Relaxed structures from a DFT study of the ligand transfer F* + SiCl(CH3)3 → Cl* + SiF(CH3)3, which hands Cl to the added Al atom (originally bonded to 5 F) on α-AlF3(01-12) with one added AlF3 unit

They can include metastable forms and reference structures, such as a clean host or a free molecule. Learned potentials proposed many of the starting structures, and made any amorphous part.

A slab (Al49C3ClF147H9Si), relaxed in r2SCAN+rVV10 with the first 56 atoms held:
210
Lattice="13.872 0 0 0.5614 13.8607 0 0 0 30" pbc="T T F"
F 6.68 0.451 6
F 13.616 0.451 6.001
F 3.353 3.916 6
F 10.285 3.914 6.001
F 6.958 7.379 6.001
F 13.898 7.383 6
F 3.633 10.847 6
F 10.57 10.849 6
F 1.965 0.369 7.363
F 8.901 0.369 7.363
F 3.991 1.794 7.396
F 10.927 1.794 7.397
F 5.574 3.834 7.363
F 12.509 3.834 7.362
F 0.663 5.26 7.395
F 7.6 5.259 7.396
F 2.246 7.3 7.363
F 9.181 7.299 7.362
F 4.272 8.725 7.396
F 11.207 8.725 7.395
F 5.854 10.765 7.363
F 12.791 10.765 7.363
F 0.944 12.19 7.396
F 7.88 12.19 7.396
Al 0.153 0.141 7.579
Al 7.089 0.141 7.579
Al 3.762 3.606 7.579
Al 10.697 3.606 7.58
Al 0.434 7.072 7.579
Al 7.37 7.071 7.579
Al 4.042 10.536 7.579
Al 10.978 10.537 7.579
Al 3.605 0.18 7.966
Al 10.541 0.18 7.967
Al 0.277 3.646 7.966
Al 7.214 3.645 7.967
Al 3.886 7.111 7.966
Al 10.822 7.111 7.965
Al 0.559 10.576 7.966
Al 7.494 10.576 7.966
F 6.93 1.913 8.076
F 13.866 1.913 8.076
F 2.002 3.298 8.083
F 8.938 3.297 8.086
F 3.603 5.378 8.076
F 10.539 5.378 8.075
F 5.611 6.763 8.085
F 12.546 6.763 8.082
F 7.211 8.843 8.075
F 14.147 8.843 8.077
F 2.283 10.227 8.084
F 9.219 10.228 8.083
F 3.883 12.308 8.076
F 10.819 12.308 8.077
F 5.891 13.693 8.084
F 12.827 13.693 8.084
F 11.038 3.354 9.428
F 0.812 6.843 9.403
F 7.743 6.801 9.427
F 11.355 10.274 9.423
F 8.046 13.735 9.421
F 4.094 3.341 9.451
F 4.396 10.268 9.456
F 1.081 13.783 9.459
F 3.289 0.606 9.605
F 10.248 0.609 9.622
F 13.877 4.018 9.609
F 6.951 4.065 9.625
F 3.562 7.524 9.613
F 10.495 7.54 9.611
F 7.181 10.995 9.616
F 14.136 10.96 9.625
F 5.475 0.586 10.836
F 12.405 0.62 10.935
F 7.652 2.011 10.905
F 4.263 5.457 10.873
F 11.199 5.495 10.895
F 5.723 7.51 10.871
F 12.651 7.591 10.882
F 7.878 8.937 10.889
F 9.342 11.003 10.874
F 4.56 12.375 10.884
F 11.503 12.421 10.883
F 9.074 4.093 10.983
F 0.947 8.937 10.959
F 2.412 10.974 10.961
Al 7.222 0.274 11.138
F 0.682 2.025 11.088
F 2.121 4.053 11.065
Al 0.531 7.216 11.123
Al 7.468 7.2 11.144
Al 11.092 10.684 11.137
Al 0.282 0.255 11.217
Al 3.904 3.717 11.202
Al 10.812 3.747 11.157
Al 4.162 10.645 11.217
Al 3.759 0.249 11.304
Al 0.37 3.779 11.343
Al 4.006 7.18 11.343
Al 10.938 7.231 11.342
Al 10.689 0.29 11.366
Al 7.358 3.737 11.382
F 13.937 5.544 11.43
Al 0.689 10.667 11.377
Al 7.63 10.67 11.35
F 12.507 3.376 11.517
F 3.512 2.002 11.63
F 10.403 2.051 11.634
F 5.635 3.351 11.558
F 7.082 5.501 11.629
F 2.243 6.852 11.592
F 9.187 6.889 11.613
F 3.765 8.935 11.629
F 10.675 8.992 11.613
F 5.891 10.327 11.622
F 12.8 10.339 11.617
F 7.385 12.437 11.616
F 14.295 12.405 11.583
F 2.58 13.773 11.591
F 9.495 13.805 11.621
F 6.891 0.75 12.88
F 3.829 4.171 12.933
F 10.687 4.212 12.943
F 14.085 7.495 12.918
F 7.139 7.655 12.888
F 10.792 11.167 12.873
F 13.876 0.503 12.968
F 3.911 11.052 12.987
F 4.798 13.768 12.985
F 11.07 0.017 13.089
F 7.695 3.494 13.13
F 0.391 3.933 13.106
F 4.398 6.889 13.052
F 11.313 6.968 13.063
F 1.034 10.413 13.112
F 8.033 10.384 13.068
F 2.19 0.665 14.232
F 4.335 2.04 14.305
F 2.326 7.487 14.331
F 9.063 0.644 14.417
F 11.233 2.175 14.407
F 9.275 7.602 14.389
F 4.497 8.988 14.399
F 11.474 9.098 14.392
F 6.028 11.018 14.424
F 8.157 12.543 14.361
Al 7.322 0.409 14.52
F 2.217 3.4 14.489
F 7.842 5.613 14.511
Al 7.53 7.349 14.543
Al 11.19 10.84 14.521
F 12.932 11.055 14.462
Al 10.915 3.893 14.63
F 5.724 4.059 14.644
Al 0.606 7.317 14.591
F 1.269 12.519 14.595
Al 3.915 0.335 14.708
Al 0.438 0.406 14.714
F 13.909 2.14 14.675
Al 3.976 3.774 14.687
Al 4.286 10.732 14.729
Al 10.842 0.416 14.916
Al 0.529 3.808 14.893
Al 4.095 7.26 14.867
Al 11.024 7.373 14.882
Al 0.816 10.785 14.945
Al 7.776 10.797 14.893
Al 7.482 3.848 15.004
F 0.875 5.587 15.019
F 5.675 0.066 15.118
F 9.29 3.53 15.124
F 12.621 4.14 15.132
F 3.733 5.484 15.071
F 10.687 5.579 15.099
F 5.905 7.002 15.123
F 12.815 7.028 15.092
F 2.579 10.438 15.119
F 9.572 10.475 15.074
F 4.092 12.496 15.083
F 12.61 0.086 15.16
F 7.19 2.027 15.184
F 0.496 8.958 15.157
F 7.427 8.995 15.165
F 11.051 12.475 15.151
F 1.066 0.832 16.396
F 3.504 0.847 16.374
F 3.591 3.266 16.411
F 10.517 0.877 16.487
F 3.706 7.604 16.456
F 10.752 7.79 16.473
F 7.611 11.286 16.478
F 1.037 3.379 16.577
F 7.327 4.22 16.618
F 0.489 11.086 16.561
Al 2.299 2.08 16.961
Cl 4.878 10.39 17.026
H 2.21 12.42 17.571
H 1.565 9.395 17.744
H 2.719 8.294 18.534
C 2.792 12.332 18.488
H 3.583 13.083 18.501
F 2.339 2.011 18.592
C 2.233 9.267 18.594
Si 3.471 10.628 18.679
H 2.114 12.547 19.318
H 1.623 9.307 19.502
H 5.107 9.466 20.116
C 4.645 10.454 20.101
H 5.435 11.205 20.062
H 4.098 10.585 21.039

A slab (Al49C3ClF147H9Si), relaxed in r2SCAN+rVV10 with the first 56 atoms held:
210
Lattice="13.872 0 0 0.5614 13.8607 0 0 0 30" pbc="T T F"
F 6.68 0.451 6
F 13.616 0.451 6.001
F 3.353 3.916 6
F 10.285 3.914 6.001
F 6.958 7.379 6.001
F 13.898 7.383 6
F 3.633 10.847 6
F 10.57 10.849 6
F 1.965 0.369 7.363
F 8.901 0.369 7.363
F 3.991 1.794 7.396
F 10.927 1.794 7.397
F 5.574 3.834 7.363
F 12.509 3.834 7.362
F 0.663 5.26 7.395
F 7.6 5.259 7.396
F 2.246 7.3 7.363
F 9.181 7.299 7.362
F 4.272 8.725 7.396
F 11.207 8.725 7.395
F 5.854 10.765 7.363
F 12.791 10.765 7.363
F 0.944 12.19 7.396
F 7.88 12.19 7.396
Al 0.153 0.141 7.579
Al 7.089 0.141 7.579
Al 3.762 3.606 7.579
Al 10.697 3.606 7.58
Al 0.434 7.072 7.579
Al 7.37 7.071 7.579
Al 4.042 10.536 7.579
Al 10.978 10.537 7.579
Al 3.605 0.18 7.966
Al 10.541 0.18 7.967
Al 0.277 3.646 7.966
Al 7.214 3.645 7.967
Al 3.886 7.111 7.966
Al 10.822 7.111 7.965
Al 0.559 10.576 7.966
Al 7.494 10.576 7.966
F 6.93 1.913 8.076
F 13.866 1.913 8.076
F 2.002 3.298 8.083
F 8.938 3.297 8.086
F 3.603 5.378 8.076
F 10.539 5.378 8.075
F 5.611 6.763 8.085
F 12.546 6.763 8.082
F 7.211 8.843 8.075
F 14.147 8.843 8.077
F 2.283 10.227 8.084
F 9.219 10.228 8.083
F 3.883 12.308 8.076
F 10.819 12.308 8.077
F 5.891 13.693 8.084
F 12.827 13.693 8.084
F 4.095 3.34 9.45
F 11.038 3.354 9.428
F 0.812 6.845 9.403
F 7.743 6.802 9.427
F 11.354 10.275 9.424
F 8.046 13.733 9.42
F 4.395 10.267 9.456
F 1.081 13.784 9.459
F 3.288 0.608 9.603
F 10.248 0.609 9.622
F 13.874 4.014 9.609
F 6.95 4.065 9.624
F 3.562 7.525 9.613
F 10.494 7.539 9.61
F 7.184 10.995 9.617
F 14.14 10.957 9.627
F 5.474 0.585 10.835
F 12.404 0.622 10.934
F 7.65 2.01 10.903
F 4.263 5.456 10.872
F 11.198 5.496 10.895
F 5.723 7.51 10.868
F 12.65 7.592 10.881
F 7.88 8.937 10.892
F 9.343 11.005 10.879
F 4.561 12.375 10.878
F 11.502 12.421 10.886
F 9.073 4.092 10.983
F 0.948 8.936 10.965
F 2.413 10.974 10.969
Al 7.221 0.273 11.136
F 0.681 2.024 11.093
F 2.121 4.051 11.059
Al 0.531 7.216 11.125
Al 7.468 7.2 11.144
Al 11.093 10.684 11.139
Al 0.28 0.254 11.217
Al 3.903 3.716 11.199
Al 10.811 3.747 11.157
Al 4.164 10.645 11.216
Al 3.757 0.248 11.3
Al 0.37 3.779 11.342
Al 4.006 7.18 11.342
Al 10.938 7.232 11.342
Al 10.689 0.29 11.365
Al 7.357 3.736 11.382
F 13.937 5.543 11.427
Al 0.688 10.667 11.384
Al 7.632 10.67 11.353
F 12.508 3.377 11.521
F 3.512 1.999 11.629
F 10.403 2.051 11.634
F 5.634 3.351 11.558
F 7.081 5.5 11.63
F 2.244 6.851 11.59
F 9.186 6.888 11.614
F 3.768 8.935 11.632
F 10.674 8.992 11.613
F 5.894 10.326 11.621
F 12.799 10.338 11.617
F 7.385 12.437 11.619
F 14.292 12.406 11.579
F 2.579 13.772 11.59
F 9.494 13.806 11.621
F 6.887 0.749 12.878
F 3.823 4.168 12.931
F 10.684 4.213 12.941
F 14.079 7.489 12.917
F 7.136 7.655 12.888
F 10.798 11.165 12.879
F 13.874 0.497 12.971
F 4.404 6.888 13.05
F 3.925 11.062 12.986
F 4.795 13.76 12.982
F 11.074 0.019 13.087
F 7.692 3.488 13.13
F 0.399 3.936 13.104
F 11.312 6.968 13.063
F 1.019 10.422 13.12
F 8.038 10.389 13.072
F 2.187 0.651 14.229
F 4.332 2.039 14.296
F 2.326 7.484 14.307
F 9.062 0.652 14.398
F 11.233 2.179 14.405
F 9.271 7.599 14.388
F 4.509 8.987 14.402
F 11.467 9.098 14.393
F 6.035 11.026 14.418
F 8.16 12.546 14.385
Al 7.326 0.414 14.515
F 2.217 3.39 14.495
F 7.838 5.61 14.505
Al 7.526 7.347 14.543
Al 11.191 10.84 14.53
F 12.931 11.051 14.501
Al 10.915 3.895 14.628
F 5.724 4.053 14.644
Al 0.608 7.317 14.591
F 1.26 12.52 14.618
Al 3.911 0.336 14.697
Al 0.431 0.405 14.717
F 13.91 2.141 14.671
Al 3.976 3.773 14.683
Al 4.297 10.732 14.726
Al 10.838 0.421 14.912
Al 0.529 3.81 14.892
Al 4.087 7.256 14.863
Al 11.022 7.373 14.882
Al 7.774 10.793 14.9
Al 7.483 3.849 15.003
F 0.877 5.587 15.019
Al 0.824 10.778 14.975
F 5.674 0.072 15.111
F 9.29 3.531 15.121
F 12.621 4.142 15.128
F 3.73 5.479 15.062
F 10.686 5.579 15.097
F 5.901 7 15.127
F 12.814 7.028 15.092
F 2.588 10.442 15.088
F 9.571 10.48 15.088
F 4.114 12.494 15.11
F 11.043 12.482 15.146
F 12.603 0.094 15.166
F 7.192 2.026 15.192
F 0.501 8.953 15.157
F 7.425 8.993 15.165
F 1.065 0.846 16.395
F 3.499 0.856 16.362
F 3.597 3.27 16.411
F 3.676 7.591 16.445
F 10.496 0.883 16.479
F 10.742 7.785 16.472
F 7.596 11.27 16.491
F 1.036 3.386 16.58
F 7.331 4.227 16.617
F 0.519 11.061 16.593
Al 2.298 2.093 16.956
Cl 4.79 10.237 17.025
H 2.657 12.719 17.419
H 5.845 13.477 17.566
C 2.82 12.335 18.425
C 5.883 12.922 18.501
F 2.354 1.997 18.587
H 2.066 11.565 18.596
Si 4.528 11.676 18.636
H 6.859 12.444 18.571
H 2.652 13.159 19.124
H 5.776 13.641 19.32
H 3.984 9.769 20.104
H 5.72 10.118 20.132
C 4.727 10.568 20.105
H 4.595 11.153 21.019

A slab (Al49C3ClF147H9Si), relaxed in r2SCAN+rVV10 with the first 56 atoms held:
210
Lattice="13.872 0 0 0.5614 13.8607 0 0 0 30" pbc="T T F"
F 6.68 0.451 6
F 13.616 0.451 6.001
F 3.353 3.916 6
F 10.285 3.914 6.001
F 6.958 7.379 6.001
F 13.898 7.383 6
F 3.633 10.847 6
F 10.57 10.849 6
F 1.965 0.369 7.363
F 8.901 0.369 7.363
F 3.991 1.794 7.396
F 10.927 1.794 7.397
F 5.574 3.834 7.363
F 12.509 3.834 7.362
F 0.663 5.26 7.395
F 7.6 5.259 7.396
F 2.246 7.3 7.363
F 9.181 7.299 7.362
F 4.272 8.725 7.396
F 11.207 8.725 7.395
F 5.854 10.765 7.363
F 12.791 10.765 7.363
F 0.944 12.19 7.396
F 7.88 12.19 7.396
Al 0.153 0.141 7.579
Al 7.089 0.141 7.579
Al 3.762 3.606 7.579
Al 10.697 3.606 7.58
Al 0.434 7.072 7.579
Al 7.37 7.071 7.579
Al 4.042 10.536 7.579
Al 10.978 10.537 7.579
Al 3.605 0.18 7.966
Al 10.541 0.18 7.967
Al 0.277 3.646 7.966
Al 7.214 3.645 7.967
Al 3.886 7.111 7.966
Al 10.822 7.111 7.965
Al 0.559 10.576 7.966
Al 7.494 10.576 7.966
F 6.93 1.913 8.076
F 13.866 1.913 8.076
F 2.002 3.298 8.083
F 8.938 3.297 8.086
F 3.603 5.378 8.076
F 10.539 5.378 8.075
F 5.611 6.763 8.085
F 12.546 6.763 8.082
F 7.211 8.843 8.075
F 14.147 8.843 8.077
F 2.283 10.227 8.084
F 9.219 10.228 8.083
F 3.883 12.308 8.076
F 10.819 12.308 8.077
F 5.891 13.693 8.084
F 12.827 13.693 8.084
F 4.121 3.343 9.441
F 0.813 6.841 9.408
F 7.743 6.808 9.427
F 4.417 10.253 9.419
F 11.35 10.273 9.428
F 8.04 13.735 9.423
F 11.035 3.37 9.467
F 1.081 13.766 9.451
F 3.288 0.622 9.601
F 10.248 0.6 9.625
F 13.831 4.04 9.594
F 6.954 4.069 9.624
F 3.562 7.532 9.613
F 10.502 7.521 9.618
F 7.178 10.996 9.617
F 14.117 10.955 9.624
F 5.471 0.594 10.844
F 4.561 12.39 10.832
F 12.404 0.608 10.932
F 7.64 2.013 10.908
F 2.136 4.059 10.937
F 4.273 5.472 10.883
F 5.723 7.527 10.868
F 12.654 7.582 10.888
F 7.867 8.948 10.898
F 2.403 10.972 10.89
F 9.336 11.001 10.89
F 11.498 12.412 10.893
F 0.684 2.014 11.014
F 9.074 4.087 11.01
F 11.2 5.489 10.954
F 0.947 8.937 10.96
Al 7.22 0.278 11.14
Al 0.532 7.212 11.129
Al 7.47 7.204 11.143
Al 4.154 10.66 11.133
Al 11.091 10.678 11.144
Al 0.281 0.256 11.207
Al 3.898 3.728 11.19
Al 10.819 3.742 11.234
Al 3.755 0.262 11.3
Al 0.391 3.771 11.295
Al 4.008 7.195 11.342
Al 10.688 0.283 11.371
Al 7.355 3.742 11.378
Al 10.941 7.224 11.358
Al 0.687 10.667 11.377
Al 7.623 10.678 11.356
F 13.957 5.538 11.455
F 3.505 2.011 11.63
F 10.412 2.034 11.646
F 5.625 3.371 11.565
F 12.535 3.39 11.577
F 7.078 5.509 11.626
F 2.251 6.865 11.597
F 9.183 6.9 11.621
F 3.767 8.963 11.615
F 10.677 8.987 11.61
F 12.802 10.338 11.631
F 5.868 10.352 11.619
F 7.375 12.441 11.618
F 14.305 12.404 11.584
F 2.582 13.77 11.584
F 9.489 13.802 11.62
F 6.88 0.735 12.886
F 3.768 4.177 12.928
F 14.093 7.518 12.918
F 7.138 7.666 12.884
F 3.845 11.137 12.878
F 10.784 11.144 12.884
F 13.887 0.519 12.959
F 0.648 3.84 13.009
F 10.651 4.149 13.021
F 4.784 13.757 12.99
F 11.068 0.001 13.092
F 7.666 3.486 13.122
F 4.404 6.937 13.057
F 11.32 6.987 13.08
F 1.07 10.433 13.116
F 7.993 10.407 13.087
F 2.19 0.644 14.229
F 4.359 2.049 14.301
F 2.349 7.539 14.335
F 9.044 0.638 14.402
F 9.275 7.621 14.411
F 4.509 9.057 14.41
F 11.464 9.095 14.416
F 8.13 12.537 14.432
Al 7.31 0.414 14.529
F 11.214 2.14 14.459
F 7.836 5.623 14.501
Al 7.536 7.354 14.534
Al 4.238 10.792 14.524
Al 11.186 10.827 14.534
F 5.977 11.027 14.454
F 12.936 11.04 14.477
F 2.258 3.316 14.553
F 5.718 4.091 14.602
Al 0.623 7.334 14.587
F 1.265 12.529 14.595
Al 0.424 0.424 14.717
Al 3.907 0.356 14.722
F 13.883 2.16 14.661
Al 3.983 3.789 14.69
F 12.706 4.277 14.685
Al 0.558 3.823 14.8
Al 10.938 3.875 14.779
Al 10.828 0.405 14.921
F 0.943 5.6 14.927
Al 4.1 7.288 14.876
Al 11.036 7.362 14.899
Al 7.754 10.789 14.927
Al 7.471 3.853 14.966
Al 0.825 10.8 14.978
F 5.659 0.069 15.128
F 9.237 3.532 15.099
F 3.73 5.511 15.07
F 10.667 5.606 15.104
F 5.903 7.017 15.11
F 12.844 7.042 15.116
F 2.637 10.478 15.148
F 9.551 10.486 15.104
F 4.119 12.477 15.12
F 11.045 12.459 15.136
F 12.602 0.087 15.169
F 7.164 2.031 15.189
F 0.524 8.979 15.151
F 7.406 8.997 15.156
F 1.056 0.882 16.382
F 3.478 0.89 16.369
F 3.626 3.31 16.433
F 10.435 0.741 16.511
F 1.002 3.449 16.528
F 3.757 7.706 16.453
F 10.77 7.793 16.493
F 7.469 11.215 16.512
F 7.275 4.226 16.588
F 0.522 11.098 16.587
Al 2.272 2.156 16.934
Cl 11.565 3.551 17.097
H 8.794 5.508 17.711
H 8.349 2.541 17.913
H 10.239 6.293 18.391
F 2.265 2.119 18.566
C 9.484 5.523 18.555
H 9.536 1.489 18.715
C 9.023 2.449 18.764
Si 10.217 3.85 18.8
H 8.905 5.789 19.445
H 8.417 2.483 19.675
H 12.195 4.555 20.101
H 11.986 2.799 20.166
C 11.458 3.754 20.172
H 10.947 3.85 21.134
